Relaxed structures from a DFT study of these cases:
- bis(ethylbenzene)molybdenum adsorbed on a full inhibitor layer of butylphosphonic acid (bound by BuPO3H2 → PC4H10O3* + ½ H2; 5.4 per nm²) on bare W(110)
- the reaction [C4H11O3P]* + Mo(PhEt)2 → [C4H11O3P]Mo(PhEt)* + PhEt (Mo(PhEt)2 = bis(ethylbenzene)molybdenum) at a full inhibitor layer of butylphosphonic acid (bound by BuPO3H2 → PC4H10O3* + ½ H2; 5.4 per nm²) on bare W(110)
- the reaction Mo(PhEt)2 → C16H19Mo* + H* (by C-H scission; Mo(PhEt)2 = bis(ethylbenzene)molybdenum) at a full inhibitor layer of butylphosphonic acid (bound by BuPO3H2 → PC4H10O3* + ½ H2; 5.4 per nm²) on bare W(110)
- bis(ethylbenzene)molybdenum adsorbed on a full inhibitor layer of butylphosphonic acid (bound by BuPO3H2 → PC4H10O3* + ½ H2; 5.4 per nm²), less one molecule per cell, on bare W(110)
- the reaction Mo(PhEt)2 → C16H19Mo* + H* (by C-H scission; Mo(PhEt)2 = bis(ethylbenzene)molybdenum) at a full inhibitor layer of butylphosphonic acid (bound by BuPO3H2 → PC4H10O3* + ½ H2; 5.4 per nm²), less one molecule per cell, on bare W(110)
- the reaction [C4H10O3P]* + Mo(PhEt)2 → [C4H10O3P]Mo(PhEt)* + PhEt (Mo(PhEt)2 = bis(ethylbenzene)molybdenum) at a full inhibitor layer of butylphosphonic acid (bound by BuPO3H2 → PC4H10O3* + ½ H2; 5.4 per nm²), less one molecule per cell, on bare W(110)

They can include metastable forms and reference structures, such as a clean host or a free molecule. Learned potentials proposed many of the starting structures, and made any amorphous part.

A slab (C44H90MoO21P7W84), relaxed in r2SCAN+rVV10 with the first 42 atoms held:
247
Lattice="12.9382 0 0 -5.9863 11.47 0 0 0 35" pbc="T T F"
W 3.862 0.273 6
W 11.586 0.819 6
W 6.373 1.365 6
W 1.159 1.912 6
W 8.883 2.458 6
W 3.669 3.004 6
W -1.545 3.55 6
W 6.179 4.096 6
W 0.965 4.643 6
W 8.69 5.189 6
W 3.476 5.735 6
W -1.738 6.281 6
W 5.986 6.827 6
W 0.772 7.374 6
W 8.497 7.92 6
W 3.283 8.466 6
W -1.931 9.012 6
W 5.793 9.558 6
W 0.579 10.104 6
W -4.635 10.651 6
W 3.09 11.197 6
W 0 0 8.235
W 7.724 0.546 8.235
W 2.51 1.092 8.235
W 10.235 1.639 8.235
W 5.021 2.185 8.235
W -0.193 2.731 8.235
W 7.531 3.277 8.235
W 2.317 3.823 8.235
W 10.042 4.37 8.235
W 4.828 4.916 8.235
W -0.386 5.462 8.235
W 7.338 6.008 8.235
W 2.124 6.554 8.235
W -3.09 7.101 8.235
W 4.635 7.647 8.235
W -0.579 8.193 8.235
W 7.145 8.739 8.235
W 1.931 9.285 8.235
W -3.283 9.832 8.235
W 4.441 10.378 8.235
W -0.772 10.924 8.235
W -1.539 3.547 10.437
W 3.861 0.282 10.467
W 11.588 0.826 10.473
W 6.373 1.366 10.475
W 1.154 1.909 10.478
W 8.895 2.459 10.46
W 3.666 3.014 10.481
W 6.183 4.1 10.476
W 0.971 4.641 10.479
W 8.692 5.19 10.472
W 3.481 5.738 10.483
W -1.728 6.284 10.455
W 5.98 6.822 10.485
W 0.786 7.393 10.466
W 8.489 7.907 10.457
W 3.286 8.46 10.477
W -1.936 9.015 10.453
W 5.786 9.554 10.489
W 0.573 10.103 10.462
W -4.649 10.652 10.465
W 3.081 11.182 10.459
W 7.727 0.553 12.638
W 10.241 1.637 12.572
W 7.569 3.274 12.643
W 10.065 4.37 12.641
W -0.397 5.453 12.555
W -3.055 7.115 12.644
W -3.313 9.81 12.592
W -0.792 10.923 12.638
W 0.003 0.028 12.689
W 2.539 1.06 12.661
W 5.046 2.195 12.675
W -0.211 2.73 12.708
W 2.334 3.831 12.652
W 4.846 4.913 12.732
W 7.376 5.999 12.687
W 2.065 6.569 12.679
W 4.607 7.619 12.694
W -0.588 8.185 12.675
W 7.123 8.725 12.682
W 1.934 9.327 12.677
W 4.441 10.378 12.659
O 5.213 2.213 14.827
O 4.996 5.025 14.829
O 7.614 5.989 14.839
O -3.014 7.104 14.835
O -0.481 8.169 14.81
O 7.028 8.839 14.811
O 1.834 9.302 14.784
O -0.963 10.928 14.839
O 6.89 11.41 14.823
O 2.772 0.845 14.887
O -0.143 2.696 14.865
O 7.614 3.17 14.86
O 9.754 4.566 14.942
O 1.632 6.781 14.94
O 4.543 7.513 14.897
O -3.255 9.824 14.916
H 2.797 2.613 15.035
O 2.324 3.487 15.012
H 9.057 3.852 15.043
O 4.762 10.093 15.047
H 6.626 0.005 15.139
O 7.312 0.719 15.112
H -2.906 8.915 15.099
H 4.421 9.157 15.142
P 9.04 5.98 15.336
P 0.964 8.163 15.299
P 6.36 10.096 15.338
P -2.388 11.119 15.333
P 6.617 2.154 15.381
H 0.896 5.626 15.483
P 0.874 3.398 15.699
P 4.7 6.22 15.713
H 2.621 6.259 15.957
O 0.509 4.859 16.053
O 3.386 5.983 16.549
H 6.627 7.131 16.704
H -1.745 5.208 16.819
H 1.273 1.51 17.016
H 6.438 5.448 17.111
C 9.165 5.901 17.129
C 5.9 6.396 17.051
C 0.967 8.339 17.1
H 2.449 9.893 17.074
C 6.557 10.054 17.119
C -2.336 11.107 17.135
C 6.469 2.333 17.162
H 7.646 10.071 17.242
C 1.138 2.568 17.259
H 6.199 3.382 17.323
H -1.825 9.009 17.322
H 0.117 8.985 17.342
H 4.615 0.074 17.41
H 11.973 0.651 17.41
H 8.587 5.023 17.444
H 3.089 8.299 17.405
H 2.88 0.317 17.505
H 5.591 1.757 17.466
H 3.244 2.981 17.499
H 6.226 9.076 17.476
C -2.312 5.761 17.569
H -1.85 6.752 17.611
H 8.684 6.772 17.581
H 0.771 7.362 17.553
C 2.257 8.971 17.629
H 8.547 2.54 17.73
H -3.493 9.365 17.688
H 7.95 0.896 17.79
H 0.202 2.647 17.822
C -2.473 9.745 17.81
C 7.674 1.935 18.004
C 2.31 3.16 18.046
C 5.933 11.172 17.951
H 2.208 4.249 18.083
H 4.868 10.968 18.109
H 4.739 7.699 18.329
C 5.309 6.767 18.408
H -0.066 4.671 18.543
H 4.581 6.008 18.71
H 10.384 4.026 18.797
C -2.163 5.046 18.906
H 0.756 0.077 19.085
C 2.232 9.268 19.127
H 7.084 7.691 19.221
C -2.138 9.846 19.294
H 1.498 10.059 19.329
C 6.662 11.285 19.289
H 2.625 1.543 19.444
C -0.711 4.995 19.36
H 3.207 9.683 19.409
H -1.097 10.174 19.404
C 7.376 2.092 19.492
C 2.432 2.622 19.466
C 6.348 6.928 19.511
H 6.911 5.994 19.627
H -1.709 7.753 19.647
H 6.491 1.491 19.739
H 7.094 3.133 19.694
H 4.497 3.234 19.724
H -2.784 5.528 19.671
H -0.356 5.981 19.667
H 2.562 7.209 19.731
H -2.756 10.633 19.743
H 11.933 1.805 19.779
H 6.69 10.297 19.766
H 0.888 7.742 19.893
H -3.388 8.204 19.939
H 1.474 2.749 19.985
C 1.928 8.058 20.003
C -2.352 8.542 20.041
H 8.809 0.637 20.187
H 9.424 2.289 20.174
C 3.537 3.33 20.24
H -0.566 4.319 20.206
C 12.047 0.825 20.252
H 3.32 4.397 20.334
C 8.54 1.679 20.375
H 11.058 0.507 20.587
H 5.156 8.257 20.738
C 5.698 7.311 20.834
H 8.404 4.468 20.956
H -0.265 0.953 21.138
H 4.978 6.548 21.144
H 2.093 8.279 21.059
H -2.138 8.649 21.106
H 3.655 2.923 21.247
H 8.307 1.783 21.437
H -3.439 6.635 21.53
H 6.431 7.414 21.635
C 8.197 4.94 21.909
H -0.815 5.829 21.979
H -1.49 3.276 22.103
H -4.609 9.177 22.093
H 1.654 5.757 22.219
C 8.824 6.168 22.237
H 1.006 4.116 22.275
H 6.858 3.374 22.595
C 7.332 4.318 22.84
C 1.028 5.075 22.798
C -0.384 5.637 22.965
C -1.762 3.507 23.129
C -4.546 9.28 23.179
H 10.005 1.697 23.385
H -2.713 8.157 23.39
H -4.092 10.247 23.403
H -0.344 6.6 23.482
C 8.592 6.794 23.49
H 7.373 9.285 23.57
C -1.291 4.709 23.728
Mo 9.364 4.665 23.833
H 1.504 4.912 23.768
C -3.732 8.134 23.786
C 10.349 2.611 23.854
C 7.113 4.917 24.104
C 7.735 6.153 24.421
H 6.466 4.435 24.828
H -3.652 8.265 24.869
C -1.68 4.997 25.061
C 9.965 2.916 25.181
H 7.569 6.608 25.391
H -1.336 5.914 25.525
H 9.315 2.244 25.727
C 10.411 4.117 25.784
H 10.112 4.362 26.795

A slab (C44H90MoO21P7W84), relaxed in r2SCAN+rVV10 with the first 42 atoms held:
247
Lattice="12.9382 0 0 -5.9863 11.47 0 0 0 35" pbc="T T F"
W 3.862 0.273 6
W 11.586 0.819 6
W 6.373 1.365 6
W 1.159 1.912 6
W 8.883 2.458 6
W 3.669 3.004 6
W -1.545 3.55 6
W 6.179 4.096 6
W 0.965 4.643 6
W 8.69 5.189 6
W 3.476 5.735 6
W -1.738 6.281 6
W 5.986 6.827 6
W 0.772 7.374 6
W 8.497 7.92 6
W 3.283 8.466 6
W -1.931 9.012 6
W 5.793 9.558 6
W 0.579 10.104 6
W -4.635 10.651 6
W 3.09 11.197 6
W 0 0 8.235
W 7.724 0.546 8.235
W 2.51 1.092 8.235
W 10.235 1.639 8.235
W 5.021 2.185 8.235
W -0.193 2.731 8.235
W 7.531 3.277 8.235
W 2.317 3.823 8.235
W 10.042 4.37 8.235
W 4.828 4.916 8.235
W -0.386 5.462 8.235
W 7.338 6.008 8.235
W 2.124 6.554 8.235
W -3.09 7.101 8.235
W 4.635 7.647 8.235
W -0.579 8.193 8.235
W 7.145 8.739 8.235
W 1.931 9.285 8.235
W -3.283 9.832 8.235
W 4.441 10.378 8.235
W -0.772 10.924 8.235
W -1.541 3.547 10.441
W 3.859 0.285 10.466
W 11.589 0.825 10.476
W 6.373 1.369 10.475
W 1.154 1.908 10.482
W 8.895 2.459 10.461
W 3.666 3.013 10.484
W 6.184 4.101 10.476
W 0.97 4.638 10.478
W 8.693 5.19 10.474
W 3.481 5.736 10.482
W -1.728 6.283 10.45
W 5.98 6.821 10.487
W 0.787 7.392 10.46
W 8.486 7.908 10.458
W 3.286 8.46 10.479
W -1.939 9.018 10.45
W 5.788 9.552 10.49
W 0.577 10.104 10.457
W -4.648 10.652 10.47
W 3.082 11.183 10.454
W 7.732 0.554 12.635
W 10.243 1.64 12.573
W 7.576 3.281 12.647
W 10.068 4.371 12.645
W -0.4 5.451 12.551
W -3.058 7.114 12.637
W -3.31 9.812 12.596
W -0.787 10.925 12.625
W 0.005 0.026 12.699
W 2.541 1.055 12.669
W 5.051 2.197 12.678
W -0.211 2.728 12.714
W 2.331 3.826 12.654
W 4.841 4.912 12.734
W 7.373 5.999 12.694
W 2.06 6.568 12.672
W 4.602 7.615 12.696
W -0.592 8.188 12.655
W 7.121 8.727 12.687
W 1.93 9.324 12.68
W 4.437 10.376 12.655
O 5.245 2.197 14.848
O 4.949 5.02 14.831
O 7.607 6.013 14.841
O -3.013 7.127 14.796
O -0.515 8.164 14.777
O 6.996 8.834 14.839
O 1.81 9.278 14.814
O -0.91 10.938 14.778
O 6.864 11.395 14.84
O 2.808 0.826 14.929
O -0.149 2.685 14.87
O 7.634 3.176 14.857
O 1.588 6.754 14.909
O 4.519 7.51 14.9
O 7.368 0.709 15.045
H 2.8 2.617 15.041
O 2.316 3.484 15.015
O 9.751 4.615 15.046
O -3.189 9.819 14.959
O 4.708 10.103 14.958
H 9.049 3.901 15.11
H -2.813 8.912 15.098
H 4.335 9.187 15.096
H 0.71 11.452 15.095
P 9.031 6.037 15.35
P 0.923 8.132 15.286
P 6.298 10.086 15.331
P -2.314 11.117 15.34
P 6.661 2.133 15.368
H 0.863 5.591 15.487
P 0.87 3.379 15.71
P 4.65 6.215 15.716
H 2.57 6.259 15.938
O 0.496 4.837 16.079
O 3.328 5.999 16.545
H 6.533 7.136 16.781
H 1.298 1.466 16.971
H 6.42 5.414 17.019
H 11.838 0.724 17.075
C 9.076 6.229 17.136
C 5.843 6.34 17.061
H -1.726 6.624 17.1
C 0.842 8.209 17.093
C 6.256 10.074 17.125
C -2.062 11.103 17.132
C 6.593 2.229 17.157
C 1.149 2.516 17.246
H -1.806 4.187 17.232
H 2.088 9.955 17.24
H 8.612 7.204 17.313
H -0.12 8.676 17.336
H -1.043 10.728 17.272
H 6.171 3.215 17.389
H 5.721 9.173 17.438
H 3.924 0.679 17.453
H 5.857 1.494 17.491
H 8.669 2.716 17.537
H 3.251 2.942 17.462
H 0.792 7.184 17.473
H 2.927 8.45 17.55
H -3.23 9.324 17.542
H 7.29 9.952 17.458
H 8.299 1.007 17.631
H 8.421 5.488 17.601
C 1.99 8.985 17.738
H 4.534 11.235 17.709
C 5.625 11.341 17.721
H 0.218 2.572 17.816
C -2.467 6.168 17.766
C 7.914 2.001 17.884
C 2.329 3.071 18.045
C -3.025 10.3 17.997
C -2.037 4.753 18.139
H -3.983 10.824 18.05
H 2.221 4.153 18.172
C 5.268 6.549 18.46
H 4.668 7.466 18.494
H 10.053 4.244 18.612
H 0.025 5.2 18.632
H 4.571 5.738 18.697
H -2.483 6.776 18.681
C 12.093 0.155 19.142
H 0.241 0.307 19.125
C -0.857 4.754 19.097
C 1.803 9.187 19.24
H 2.476 1.315 19.282
H 7.036 7.447 19.299
C 7.735 2.113 19.394
C 2.487 2.404 19.405
H -0.591 3.742 19.413
H -1.606 9.436 19.357
H 0.922 9.818 19.412
C -2.482 10.093 19.408
H 11.663 1.102 19.483
H 4.643 2.58 19.489
H 6.958 5.711 19.503
C 6.349 6.623 19.532
H 7.404 3.13 19.642
H 2.659 9.752 19.623
H 6.919 1.448 19.702
H 2.477 7.198 19.794
H 0.723 7.377 19.797
H -2.121 11.05 19.803
H 9.326 0.753 19.922
H 6.243 9.578 19.858
H 9.809 2.451 19.952
H 1.619 2.643 20.033
H -1.095 5.318 20.003
C 1.661 7.888 20.028
H -3.904 8.552 19.975
C 3.772 2.829 20.101
C 5.767 10.521 20.133
C 8.991 1.761 20.175
H 4.689 10.343 20.168
H 3.787 3.91 20.266
C -3.525 9.509 20.347
H -4.378 10.184 20.448
H 9.445 5.029 20.48
C 5.775 6.805 20.93
H 5.132 7.689 20.977
H 3.894 2.343 21.071
H 1.676 8.074 21.104
H 6.096 10.771 21.145
H 5.168 5.94 21.214
H 8.821 1.801 21.252
H -3.119 9.333 21.344
H 0.621 5.035 21.449
H -2.217 6.953 21.435
C 9.27 5.338 21.504
H -0.714 2.974 21.59
H 6.563 6.916 21.677
H 7.792 3.798 21.898
C -2.946 6.431 22.048
C 8.339 4.64 22.305
H 2.934 5.179 22.383
C 0.766 5.105 22.53
C -0.955 3.225 22.618
H 2.281 3.553 22.622
H 10.541 1.617 22.837
H 0.675 6.164 22.792
C 2.163 4.603 22.898
C -0.309 4.327 23.236
C 11.025 2.455 23.325
Mo 10.358 4.635 23.386
C -3.156 6.855 23.389
H -1.464 8.129 23.384
C 8.133 5.035 23.648
H -2.986 8.959 23.636
C -2.42 8.06 23.914
H 2.336 4.686 23.973
C 8.844 6.141 24.18
H 7.433 4.492 24.272
C -0.645 4.641 24.579
C 10.705 2.776 24.666
H -0.156 5.481 25.06
H 9.969 2.192 25.204
H 8.684 6.423 25.213
C -1.601 3.875 25.294
C -2.179 8.078 25.418
H -1.696 7.155 25.742
H -1.541 8.919 25.692
H -3.11 8.183 25.976
H -1.848 4.133 26.317

A slab (C28H70O21P7W84), relaxed in r2SCAN+rVV10 with the first 42 atoms held:
210
Lattice="12.9382 0 0 -5.9863 11.47 0 0 0 30" pbc="T T F"
W 3.862 0.273 6
W 11.586 0.819 6
W 6.373 1.365 6
W 1.159 1.912 6
W 8.883 2.458 6
W 3.669 3.004 6
W -1.545 3.55 6
W 6.179 4.096 6
W 0.965 4.643 6
W 8.69 5.189 6
W 3.476 5.735 6
W -1.738 6.281 6
W 5.986 6.827 6
W 0.772 7.374 6
W 8.497 7.92 6
W 3.283 8.466 6
W -1.931 9.012 6
W 5.793 9.558 6
W 0.579 10.104 6
W -4.635 10.651 6
W 3.09 11.197 6
W 0 0 8.235
W 7.724 0.546 8.235
W 2.51 1.092 8.235
W 10.235 1.639 8.235
W 5.021 2.185 8.235
W -0.193 2.731 8.235
W 7.531 3.277 8.235
W 2.317 3.823 8.235
W 10.042 4.37 8.235
W 4.828 4.916 8.235
W -0.386 5.462 8.235
W 7.338 6.008 8.235
W 2.124 6.554 8.235
W -3.09 7.101 8.235
W 4.635 7.647 8.235
W -0.579 8.193 8.235
W 7.145 8.739 8.235
W 1.931 9.285 8.235
W -3.283 9.832 8.235
W 4.441 10.378 8.235
W -0.772 10.924 8.235
W -1.541 3.548 10.441
W 3.859 0.286 10.467
W 11.589 0.825 10.476
W 6.373 1.37 10.476
W 1.154 1.908 10.482
W 8.895 2.459 10.461
W 3.666 3.013 10.484
W 6.184 4.101 10.477
W 0.97 4.637 10.479
W 8.693 5.19 10.474
W 3.481 5.736 10.482
W -1.727 6.283 10.45
W 5.98 6.82 10.486
W 0.786 7.392 10.46
W 8.486 7.908 10.457
W 3.286 8.459 10.477
W -1.939 9.019 10.45
W 5.788 9.552 10.489
W 0.576 10.104 10.457
W -4.648 10.652 10.47
W 3.081 11.183 10.454
W 7.731 0.554 12.635
W 10.242 1.64 12.573
W 7.577 3.281 12.65
W 10.068 4.371 12.644
W -0.399 5.451 12.551
W -3.058 7.114 12.635
W -3.311 9.814 12.596
W -0.788 10.926 12.627
W 0.004 0.026 12.698
W 2.54 1.058 12.67
W 5.051 2.197 12.682
W -0.212 2.728 12.715
W 2.33 3.825 12.654
W 4.841 4.912 12.733
W 7.374 5.999 12.695
W 2.061 6.566 12.671
W 4.603 7.614 12.694
W -0.591 8.188 12.656
W 7.121 8.727 12.684
W 1.931 9.323 12.677
W 4.436 10.376 12.653
O 4.949 5.018 14.829
O 7.613 6.015 14.844
O -3.01 7.132 14.79
O -0.51 8.166 14.778
O 6.996 8.835 14.835
O 1.814 9.275 14.804
O -0.917 10.938 14.783
O 6.862 11.395 14.838
O 2.804 0.826 14.934
O 5.246 2.199 14.851
O -0.156 2.687 14.871
O 7.635 3.175 14.862
O 1.587 6.749 14.912
O 4.52 7.509 14.897
H 2.788 2.614 15.049
O 2.306 3.483 15.028
O -3.194 9.819 14.956
O 4.706 10.102 14.956
O 7.364 0.709 15.056
H 9.055 3.905 15.117
O 9.757 4.619 15.055
H -2.82 8.911 15.094
H 4.334 9.187 15.093
H 0.7 11.457 15.098
P 0.929 8.131 15.285
P 6.296 10.086 15.327
P -2.321 11.116 15.345
P 6.661 2.135 15.376
P 9.036 6.042 15.351
H 0.851 5.585 15.501
P 0.859 3.376 15.718
P 4.652 6.215 15.713
H 2.571 6.256 15.938
O 0.483 4.833 16.092
O 3.332 6 16.544
H 6.535 7.141 16.776
H 1.256 1.459 16.986
H 6.432 5.417 17.008
H -1.682 6.512 16.989
H 11.819 0.718 17.077
C 9.1 6.248 17.134
C 5.85 6.34 17.054
C 0.862 8.231 17.09
C 6.261 10.072 17.12
C -2.074 11.093 17.141
C 6.587 2.237 17.166
H 2.083 10 17.178
C 1.126 2.512 17.257
H 8.63 7.221 17.309
H -0.105 8.685 17.336
H -1.039 10.759 17.271
H 6.149 3.217 17.392
H 5.738 9.164 17.434
H 7.299 9.961 17.445
H 3.87 0.663 17.478
H 5.859 1.492 17.5
H 3.235 2.921 17.473
H -1.93 4.122 17.472
H 0.836 7.213 17.49
H 2.949 8.517 17.517
H -3.199 9.275 17.495
H 8.653 2.76 17.557
H 8.459 5.506 17.615
H 8.311 1.045 17.655
C -2.423 6.203 17.734
C 2.005 9.042 17.702
H 4.532 11.213 17.722
C 5.621 11.33 17.722
H 0.197 2.59 17.831
C 7.908 2.034 17.902
C -2.994 10.227 17.997
C 2.314 3.052 18.055
H -3.958 10.729 18.115
H 2.212 4.134 18.189
C -2.064 4.831 18.297
C 5.274 6.541 18.453
H 4.668 7.454 18.489
H 0.052 5.187 18.6
H -2.369 6.933 18.55
H 4.583 5.725 18.688
H 10.026 4.47 18.892
C 12.103 0.144 19.138
H 0.248 0.311 19.11
C -0.822 4.876 19.176
C 1.833 9.281 19.2
H -1.475 9.367 19.246
H 2.522 1.29 19.277
H 7.032 7.451 19.295
C 7.724 2.152 19.412
C 2.462 2.377 19.413
C -2.396 9.949 19.372
H 0.939 9.896 19.368
H 11.664 1.082 19.492
H 6.972 5.713 19.484
C 6.355 6.619 19.523
H 4.602 2.675 19.594
H -0.603 3.899 19.615
H 2.68 9.879 19.554
H 6.92 1.475 19.724
H 7.377 3.165 19.655
H 2.564 7.326 19.791
H 0.808 7.463 19.815
H -3.677 8.261 19.827
H 6.291 9.563 19.83
H -2.096 10.895 19.84
H 9.808 2.493 19.908
H 9.31 0.806 20.001
H 1.559 2.555 20.008
H -0.956 5.585 20
C 1.735 8.001 20.022
C 5.808 10.497 20.125
C 8.987 1.831 20.195
C 3.69 2.871 20.165
H 4.733 10.304 20.179
H 3.635 3.95 20.329
C -3.358 9.201 20.285
H -4.257 9.793 20.476
C 5.777 6.787 20.922
H 5.152 7.682 20.982
H 3.794 2.388 21.138
H 1.763 8.213 21.093
H 6.152 10.742 21.132
H 5.151 5.931 21.188
H -2.898 8.966 21.246
H 8.832 1.935 21.27
H 6.561 6.876 21.676

A slab (C28H70O21P7W84), relaxed in r2SCAN+rVV10 with the first 42 atoms held:
210
Lattice="12.9382 0 0 -5.9863 11.47 0 0 0 30" pbc="T T F"
W 3.862 0.273 6
W 11.586 0.819 6
W 6.373 1.365 6
W 1.159 1.912 6
W 8.883 2.458 6
W 3.669 3.004 6
W -1.545 3.55 6
W 6.179 4.096 6
W 0.965 4.643 6
W 8.69 5.189 6
W 3.476 5.735 6
W -1.738 6.281 6
W 5.986 6.827 6
W 0.772 7.374 6
W 8.497 7.92 6
W 3.283 8.466 6
W -1.931 9.012 6
W 5.793 9.558 6
W 0.579 10.104 6
W -4.635 10.651 6
W 3.09 11.197 6
W 0 0 8.235
W 7.724 0.546 8.235
W 2.51 1.092 8.235
W 10.235 1.639 8.235
W 5.021 2.185 8.235
W -0.193 2.731 8.235
W 7.531 3.277 8.235
W 2.317 3.823 8.235
W 10.042 4.37 8.235
W 4.828 4.916 8.235
W -0.386 5.462 8.235
W 7.338 6.008 8.235
W 2.124 6.554 8.235
W -3.09 7.101 8.235
W 4.635 7.647 8.235
W -0.579 8.193 8.235
W 7.145 8.739 8.235
W 1.931 9.285 8.235
W -3.283 9.832 8.235
W 4.441 10.378 8.235
W -0.772 10.924 8.235
W -1.541 3.549 10.436
W -1.728 6.283 10.448
W -1.936 9.018 10.447
W 3.862 0.285 10.471
W 11.585 0.826 10.469
W 6.371 1.367 10.482
W 1.156 1.91 10.476
W 8.894 2.458 10.457
W 3.668 3.01 10.489
W 6.182 4.099 10.475
W 0.972 4.638 10.477
W 8.69 5.19 10.471
W 3.481 5.736 10.484
W 5.978 6.822 10.489
W 0.789 7.392 10.461
W 8.482 7.911 10.461
W 3.287 8.46 10.482
W 5.786 9.551 10.496
W 0.577 10.104 10.462
W -4.647 10.653 10.461
W 3.08 11.181 10.459
W -0.402 5.451 12.547
W 7.734 0.548 12.638
W 10.24 1.639 12.566
W 7.568 3.276 12.64
W 10.064 4.373 12.637
W -3.061 7.112 12.629
W -3.309 9.812 12.587
W -0.781 10.926 12.643
W 0.004 0.029 12.669
W 2.546 1.059 12.671
W 5.053 2.19 12.7
W -0.215 2.736 12.7
W 2.328 3.821 12.657
W 4.836 4.908 12.732
W 7.37 6.005 12.689
W 2.062 6.565 12.672
W 4.61 7.617 12.708
W -0.591 8.187 12.65
W 7.119 8.731 12.701
W 1.934 9.323 12.694
W 4.433 10.372 12.662
O -0.186 2.698 14.846
O 7.649 3.185 14.806
O 4.922 5.003 14.819
O 7.607 6.018 14.833
O -3.017 7.134 14.794
O -0.523 8.143 14.761
O 1.803 9.26 14.825
O -0.94 10.917 14.826
O 6.873 11.458 14.759
O 2.79 0.805 14.921
O 5.266 2.207 14.926
O 1.577 6.736 14.915
O 4.56 7.5 14.918
O 7.019 8.899 14.932
O -3.23 9.794 14.869
O 2.286 3.468 15.046
O 9.754 4.609 15.001
O 4.743 10.109 15.02
O 7.361 0.726 15.148
H 2.764 2.598 15.063
H 9.043 3.898 15.065
H -2.926 8.868 15.066
H 4.432 9.164 15.125
H 6.663 0.023 15.157
P 9.034 6.028 15.33
P 0.909 8.116 15.285
P -2.365 11.071 15.336
P 6.692 2.172 15.416
P 6.336 10.181 15.356
H 0.85 5.584 15.504
P 0.827 3.371 15.708
P 4.657 6.195 15.722
H 2.574 6.267 15.941
O 0.464 4.829 16.088
O 3.331 6.008 16.551
H 6.55 5.411 16.801
H 1.256 1.451 16.949
H -1.646 6.097 16.918
H 6.444 7.135 16.957
H 11.742 0.011 17.15
C 9.119 6.136 17.116
C 5.866 6.216 17.059
C 0.785 8.184 17.085
C 6.351 10.559 17.12
C -2.293 10.953 17.139
C 1.049 2.485 17.239
C 6.852 2.485 17.185
H 7.931 2.62 17.332
H 6.387 3.464 17.345
H -0.136 8.74 17.298
H 2.136 9.832 17.34
H 8.725 7.126 17.367
H 0.623 7.163 17.447
H -2.47 8.812 17.381
H -5.564 10.865 17.358
H -1.234 10.98 17.398
H 3.244 0.393 17.548
H 10.832 3.798 17.485
H 8.428 5.412 17.549
H -3.99 9.662 17.524
H 3.12 2.939 17.64
H 2.871 8.26 17.602
H 0.08 2.489 17.748
C -2.408 5.922 17.683
C 1.966 8.848 17.787
H 4.887 9.138 17.839
C -2.93 9.721 17.785
H 6.659 0.475 17.957
C 2.145 3.076 18.125
H 5.223 1.476 18.157
C 6.315 1.489 18.201
H 2.015 4.16 18.202
C 5.836 9.58 18.16
C -2.221 4.534 18.29
H 6.54 8.751 18.274
H 4.695 5.128 18.512
C 5.324 6.024 18.474
H -2.224 6.665 18.466
H -0.11 4.759 18.729
H 4.665 6.856 18.743
H 9.809 4.258 18.84
C -1.034 4.486 19.241
H 7.099 5.072 19.24
C 1.739 8.979 19.291
C -2.761 9.768 19.303
H 4.854 11.028 19.404
H 2.393 1.397 19.454
C 2.167 2.468 19.521
C 6.441 5.908 19.508
H 7.071 6.803 19.466
H 0.803 9.526 19.46
H -1.7 9.635 19.549
C 5.646 10.276 19.507
C 6.751 1.844 19.62
H 7.846 1.813 19.676
H -0.906 3.492 19.675
H 0.805 7.058 19.717
H 2.534 9.597 19.72
H -3.026 10.771 19.656
H 6.467 2.882 19.827
H 2.564 7.035 19.798
H -3.36 7.726 19.778
H 8.27 8.909 19.844
H 6.559 10.833 19.752
H 1.168 2.539 19.963
H 4.18 3.105 19.984
C 1.679 7.64 20.019
H -1.177 5.189 20.067
C -3.608 8.752 20.056
C 3.179 3.16 20.419
H 4.442 8.707 20.397
H 2.933 4.219 20.532
H 0.51 11.368 20.54
H 5.06 0.918 20.61
C 5.314 9.317 20.64
C 6.151 0.925 20.674
H 6.145 8.636 20.832
C 5.924 5.703 20.927
H 5.423 4.739 21.029
H 1.624 7.775 21.101
H -3.47 8.846 21.135
H 5.201 6.475 21.198
H 3.222 2.714 21.414
H 5.099 9.849 21.569
H 6.423 1.239 21.683
H 6.737 5.735 21.656
